Relaxed structures: Aem2 Bi2TeO5(100) on I41/a BaWO4(001)

2 cells of Bi2TeO5(100) on 3 of BaWO4(001), with [001] along [100]; the film is strained by +2.4% and +2.1% in the plane and −2.1% along its normal. The learned potential PET-MAD placed the film on the substrate, for up to three pairs of terminations. DFT then relaxed up to 6 Å on each side of the interface, with the rest of the substrate held and the rest of the film rigid, and the same atoms of each slab alone.

The interface (18 Ba, 32 Bi, 152 O, 16 Te and 18 W atoms), relaxed in r2SCAN+rVV10:
236
Lattice="5.609 0 0 0 16.8271 0 0 0 53.76" pbc="T T F"
O 4.385 2.014 6.785
O 1.208 3.602 6.784
O 4.385 7.623 6.785
O 1.208 9.211 6.784
O 4.385 13.232 6.785
O 1.208 14.82 6.784
Ba 2.805 -0.002 7.705
Ba 2.805 5.607 7.705
Ba 2.805 11.217 7.705
W 5.605 2.802 7.789
W 5.605 8.411 7.789
W 5.605 14.021 7.789
O 0.81 1.493 8.724
O 4.795 4.106 8.735
O 0.81 7.102 8.724
O 4.795 9.715 8.735
O 0.81 12.711 8.724
O 4.795 15.324 8.735
O 3.533 1.507 9.86
O 2.076 4.098 9.859
O 3.533 7.116 9.86
O 2.076 9.707 9.859
O 3.533 12.725 9.86
O 2.076 15.316 9.859
Ba 0.001 0 10.846
W 2.805 2.803 10.848
Ba 0.001 5.609 10.846
W 2.805 8.412 10.848
Ba 0.001 11.218 10.846
W 2.805 14.021 10.848
O 1.509 2.088 11.846
O 4.1 3.521 11.846
O 1.509 7.697 11.846
O 4.1 9.13 11.846
O 1.509 13.306 11.846
O 4.1 14.739 11.846
O 4.1 0.717 12.986
O 1.509 4.892 12.986
O 4.1 6.326 12.986
O 1.509 10.501 12.986
O 4.1 11.935 12.986
O 1.509 16.11 12.986
W 2.804 0 13.986
Ba 0 2.804 13.986
W 2.804 5.609 13.986
Ba 0 8.414 13.986
W 2.804 11.218 13.986
Ba 0 14.023 13.986
O 2.088 1.295 14.986
O 3.521 4.314 14.986
O 2.088 6.904 14.986
O 3.521 9.923 14.986
O 2.088 12.514 14.986
O 3.521 15.532 14.986
O 4.892 1.295 16.126
O 0.717 4.314 16.126
O 4.892 6.904 16.126
O 0.717 9.923 16.126
O 4.892 12.514 16.126
O 0.717 15.532 16.126
W 0 0 17.126
Ba 2.804 2.804 17.126
W 0 5.609 17.126
Ba 2.804 8.414 17.126
W 0 11.218 17.126
Ba 2.804 14.023 17.126
O 1.295 0.717 18.126
O 4.314 4.892 18.126
O 1.295 6.326 18.126
O 4.314 10.501 18.126
O 1.295 11.935 18.126
O 4.314 16.11 18.126
O 4.314 2.088 19.266
O 1.295 3.521 19.266
O 4.314 7.697 19.266
O 1.295 9.13 19.266
O 4.314 13.306 19.266
O 1.295 14.739 19.266
Ba 2.8 0.001 20.244
Ba 2.824 11.233 20.222
W 0.002 2.795 20.269
Ba 2.813 5.598 20.258
W 0.005 8.404 20.264
W 0.002 14.018 20.269
O 0.717 7.092 21.245
O 0.714 1.487 21.259
O 4.856 4.072 21.264
O 4.856 9.652 21.295
O 0.726 12.724 21.266
O 4.849 15.283 21.274
O 2.002 9.705 22.195
O 1.942 4.006 22.289
O 1.97 15.291 22.304
O 3.614 1.489 22.363
O 3.579 12.656 22.392
O 3.533 7.059 22.486
W 2.784 2.783 23.288
W 2.712 8.458 23.262
W 2.748 13.988 23.262
Ba 0.031 5.588 23.438
Ba 5.535 16.814 23.449
Ba 0.039 11.128 23.457
O 1.35 7.834 24.181
O 1.565 2.007 24.323
O 3.943 3.705 24.259
O 1.506 13.259 24.292
O 3.935 14.781 24.309
O 3.849 9.29 24.356
O 4.318 1.173 25.726
O 1.08 10.18 25.93
O 0.776 5.893 26.122
Te 5.46 2.449 26.544
Bi 5.304 8.118 26.534
Bi 2.714 16.536 26.63
Te 2.436 5.217 26.709
Te 2.639 10.935 26.663
Te 5.509 13.787 26.799
O 3.433 6.792 26.93
O 4.673 15.451 26.981
O 1.587 14.486 27.241
O 1.037 1.251 27.38
O 3.639 9.514 27.392
O 4.507 2.944 28.065
O 1.926 11.483 28.285
O 4.918 13.124 28.433
O 2.023 4.942 28.493
O 0.399 8.092 28.474
O 3.136 0.034 28.611
Bi 2.318 8.001 29.467
Bi 5.127 16.484 29.453
Bi 2.641 2.36 29.587
Bi 5.441 10.832 29.621
Bi 2.62 13.639 29.636
Bi 5.417 5.223 29.667
O 1.396 9.559 30.63
O 4.212 1.179 30.663
O 1.297 6.557 30.708
O 4.16 14.993 30.65
O 0.941 3.826 30.843
O 3.745 12.239 30.843
O 3.75 3.828 30.853
O 0.945 12.242 30.853
O 1.396 1.167 31.066
O 4.199 6.489 31.06
O 4.201 9.581 31.066
O 1.395 14.902 31.06
Bi 5.435 2.408 32.079
Bi 2.632 5.252 32.081
Bi 2.631 10.821 32.079
Bi 5.436 13.665 32.081
Bi 5.22 8.034 32.202
Bi 2.415 16.448 32.202
O 3.253 8.036 33.146
O 0.449 16.449 33.146
O 1.705 3.182 33.601
O 4.518 4.484 33.591
O 4.51 11.596 33.601
O 1.714 12.898 33.591
O 3.62 1.098 34.144
O 0.842 6.552 34.138
O 0.815 9.512 34.144
O 3.646 14.965 34.138
Te 2.631 2.44 35.033
Te 5.438 5.226 35.026
Te 5.435 10.854 35.033
Te 2.634 13.64 35.026
Bi 2.518 8.04 35.073
Bi 5.322 16.454 35.073
O 1.302 1.273 35.717
O 4.11 6.398 35.703
O 4.106 9.687 35.717
O 1.305 14.811 35.703
O 1.309 6.392 37.25
O 4.113 14.806 37.25
O 4.113 1.266 37.266
O 1.308 9.679 37.266
Te 5.443 2.433 37.945
Te 2.633 5.22 37.93
Bi 5.32 8.036 37.882
Te 2.638 10.846 37.945
Te 5.437 13.633 37.93
Bi 2.516 16.449 37.882
O 0.831 1.095 38.831
O 3.635 6.549 38.823
O 3.635 9.509 38.831
O 0.831 14.963 38.823
O 4.519 3.177 39.378
O 1.707 4.477 39.362
O 1.715 11.591 39.378
O 4.511 12.89 39.362
O 0.45 8.026 39.808
O 3.254 16.439 39.808
Bi 2.411 8.034 40.764
Bi 5.216 16.448 40.764
Bi 2.63 2.414 40.897
Bi 5.437 5.246 40.886
Bi 5.434 10.828 40.897
Bi 2.632 13.66 40.886
O 4.204 1.171 41.904
O 1.398 6.485 41.906
O 1.399 9.585 41.904
O 4.203 14.898 41.906
O 0.941 3.826 42.12
O 3.75 3.828 42.129
O 0.945 12.242 42.129
O 3.745 12.239 42.12
O 1.396 1.167 42.343
O 4.199 6.489 42.337
O 4.201 9.581 42.343
O 1.395 14.902 42.337
Bi 5.438 2.415 43.36
Bi 2.636 5.246 43.363
Bi 2.634 10.829 43.36
Bi 5.44 13.66 43.363
Bi 5.224 8.034 43.472
Bi 2.42 16.447 43.472
O 3.263 8.03 44.451
O 0.459 16.444 44.451
O 1.729 3.165 44.821
O 4.528 4.487 44.831
O 4.533 11.578 44.821
O 1.723 12.9 44.831
O 3.632 1.13 45.432
O 0.852 6.505 45.431
O 0.827 9.544 45.432
O 3.656 14.918 45.431
Te 2.557 2.4 46.31
Te 5.367 5.252 46.313
Te 5.361 10.814 46.31
Te 2.563 13.665 46.313
Bi 2.59 8.032 46.378
Bi 5.394 16.446 46.378
O 1.141 1.328 46.937
O 3.971 6.347 46.942
O 3.946 9.741 46.937
O 1.167 14.761 46.942

The strained slab of Aem2 Bi2TeO5(100) alone (32 Bi, 80 O and 16 Te atoms), relaxed in r2SCAN+rVV10:
128
Lattice="5.609 0 0 0 16.8271 0 0 0 34.56" pbc="T T F"
O 4.01 1.298 6.862
O 1.191 6.345 6.859
O 1.201 9.716 6.863
O 3.992 14.755 6.859
Bi 5.419 8.034 7.405
Bi 2.615 16.448 7.405
Te 5.394 2.402 7.47
Te 2.583 5.252 7.467
Te 2.587 10.817 7.471
Te 5.387 13.665 7.467
O 0.887 1.162 8.338
O 3.679 6.5 8.33
O 3.687 9.574 8.338
O 0.872 14.916 8.329
O 4.558 3.152 8.95
O 1.755 4.504 8.952
O 1.753 11.567 8.951
O 4.56 12.917 8.953
O 0.459 8.028 9.333
O 3.264 16.44 9.332
Bi 2.428 8.033 10.299
Bi 5.233 16.447 10.299
Bi 2.644 2.411 10.413
Bi 5.45 5.246 10.408
Bi 5.449 10.825 10.413
Bi 2.646 13.66 10.408
O 4.216 1.156 11.435
O 1.412 6.496 11.433
O 1.412 9.569 11.435
O 4.217 14.909 11.433
O 0.954 3.825 11.636
O 3.764 3.827 11.646
O 0.959 12.241 11.646
O 3.759 12.238 11.636
O 1.41 1.166 11.859
O 4.213 6.488 11.853
O 4.214 9.58 11.859
O 1.408 14.901 11.853
Bi 5.449 2.407 12.872
Bi 2.646 5.251 12.874
Bi 2.644 10.82 12.872
Bi 5.45 13.665 12.874
Bi 5.233 8.033 12.995
Bi 2.429 16.447 12.995
O 3.267 8.035 13.938
O 0.462 16.448 13.938
O 1.719 3.182 14.393
O 4.532 4.484 14.384
O 4.523 11.595 14.393
O 1.727 12.897 14.384
O 3.633 1.097 14.937
O 0.855 6.551 14.93
O 0.829 9.511 14.937
O 3.66 14.964 14.93
Te 2.644 2.439 15.825
Te 5.452 5.226 15.819
Te 5.449 10.853 15.825
Te 2.647 13.639 15.819
Bi 2.531 8.039 15.866
Bi 5.336 16.453 15.866
O 1.315 1.272 16.509
O 4.123 6.397 16.496
O 4.12 9.686 16.509
O 1.319 14.811 16.496
O 1.322 6.391 18.042
O 4.127 14.805 18.042
O 4.126 1.265 18.059
O 1.322 9.678 18.059
Te 5.457 2.432 18.738
Te 2.646 5.219 18.723
Bi 5.334 8.035 18.675
Te 2.652 10.845 18.738
Te 5.451 13.632 18.723
Bi 2.529 16.448 18.675
O 0.844 1.094 19.623
O 3.649 6.548 19.616
O 3.649 9.508 19.623
O 0.845 14.962 19.616
O 4.533 3.176 20.17
O 1.721 4.476 20.155
O 1.728 11.59 20.17
O 4.525 12.89 20.155
O 0.463 8.025 20.6
O 3.268 16.439 20.6
Bi 2.425 8.033 21.557
Bi 5.229 16.447 21.557
Bi 2.643 2.413 21.689
Bi 5.45 5.245 21.679
Bi 5.448 10.827 21.689
Bi 2.646 13.659 21.679
O 4.217 1.17 22.697
O 1.412 6.484 22.698
O 1.413 9.584 22.697
O 4.216 14.897 22.698
O 0.954 3.825 22.912
O 3.764 3.827 22.922
O 0.959 12.241 22.922
O 3.759 12.238 22.912
O 1.41 1.166 23.136
O 4.213 6.488 23.13
O 4.214 9.58 23.136
O 1.408 14.901 23.13
Bi 5.452 2.414 24.153
Bi 2.649 5.245 24.155
Bi 2.647 10.828 24.153
Bi 5.454 13.659 24.155
Bi 5.238 8.033 24.265
Bi 2.433 16.447 24.265
O 3.277 8.029 25.244
O 0.472 16.443 25.244
O 1.742 3.164 25.614
O 4.541 4.486 25.624
O 4.547 11.578 25.614
O 1.737 12.899 25.624
O 3.645 1.129 26.225
O 0.865 6.504 26.224
O 0.841 9.543 26.225
O 3.67 14.917 26.224
Te 2.57 2.399 27.103
Te 5.381 5.251 27.106
Te 5.375 10.813 27.103
Te 2.577 13.665 27.106
Bi 2.604 8.031 27.17
Bi 5.408 16.445 27.17
O 1.155 1.327 27.729
O 3.985 6.346 27.734
O 3.96 9.741 27.729
O 1.18 14.76 27.734
